Relaxed structures: BeCu2GeSe4

In BeCu2GeSe4, every Ge atom was replaced by Ti, Sn or Pb. Each began in the structure of BeCu2GeSe4, and the atoms and the lattice relaxed within its symmetry.

BeCu2GeSe4 (I-42m), relaxed in PBEsol (VASP):
{"group": "I-42m", "cell": {"a": 5.368, "c": 11.107}, "sites": [["Be", "2a", 0, 0, 0], ["Cu", "4d", 0, 0.5, 0.25], ["Ge", "2b", 0, 0, 0.5], ["Se", "8i", 0.2357, 0.2357, 0.8761]]}

BeCu2TiSe4 (I-42m), relaxed in PBEsol (VASP):
{"group": "I-42m", "cell": {"a": 5.48, "c": 10.671}, "sites": [["Be", "2a", 0, 0, 0], ["Cu", "4d", 0, 0.5, 0.25], ["Se", "8i", 0.2361, 0.2361, 0.8791], ["Ti", "2b", 0, 0, 0.5]]}

BeCu2SnSe4 (I-42m), relaxed in r2SCAN (VASP):
{"group": "I-42m", "cell": {"a": 5.525, "c": 11.283}, "sites": [["Be", "2a", 0, 0, 0], ["Cu", "4d", 0, 0.5, 0.25], ["Se", "8i", 0.2241, 0.2241, 0.8725], ["Sn", "2b", 0, 0, 0.5]]}

BeCu2SnSe4 (I-42m), relaxed in PBEsol (VASP):
{"group": "I-42m", "cell": {"a": 5.503, "c": 11.165}, "sites": [["Be", "2a", 0, 0, 0], ["Cu", "4d", 0, 0.5, 0.25], ["Se", "8i", 0.2217, 0.2217, 0.8709], ["Sn", "2b", 0, 0, 0.5]]}

BeCu2PbSe4 (I-42m), relaxed in PBEsol (VASP):
{"group": "I-42m", "cell": {"a": 5.634, "c": 10.986}, "sites": [["Be", "2a", 0, 0, 0], ["Cu", "4d", 0, 0.5, 0.25], ["Pb", "2b", 0, 0, 0.5], ["Se", "8i", 0.2093, 0.2093, 0.8655]]}

BeCu2SnSe4 (I-42m), held on the lattice of BeCu2GeSe4, relaxed in r2SCAN (VASP):
{"group": "I-42m", "cell": {"a": 5.383, "c": 11.221}, "sites": [["Be", "2a", 0, 0, 0], ["Cu", "4d", 0, 0.5, 0.25], ["Se", "8i", 0.2225, 0.2225, 0.8726], ["Sn", "2b", 0, 0, 0.5]]}

BeCu2SnSe4 (I-42m), held on the lattice of BeCu2GeSe4, relaxed in PBEsol (VASP):
{"group": "I-42m", "cell": {"a": 5.369, "c": 11.107}, "sites": [["Be", "2a", 0, 0, 0], ["Cu", "4d", 0, 0.5, 0.25], ["Se", "8i", 0.2204, 0.2204, 0.8712], ["Sn", "2b", 0, 0, 0.5]]}
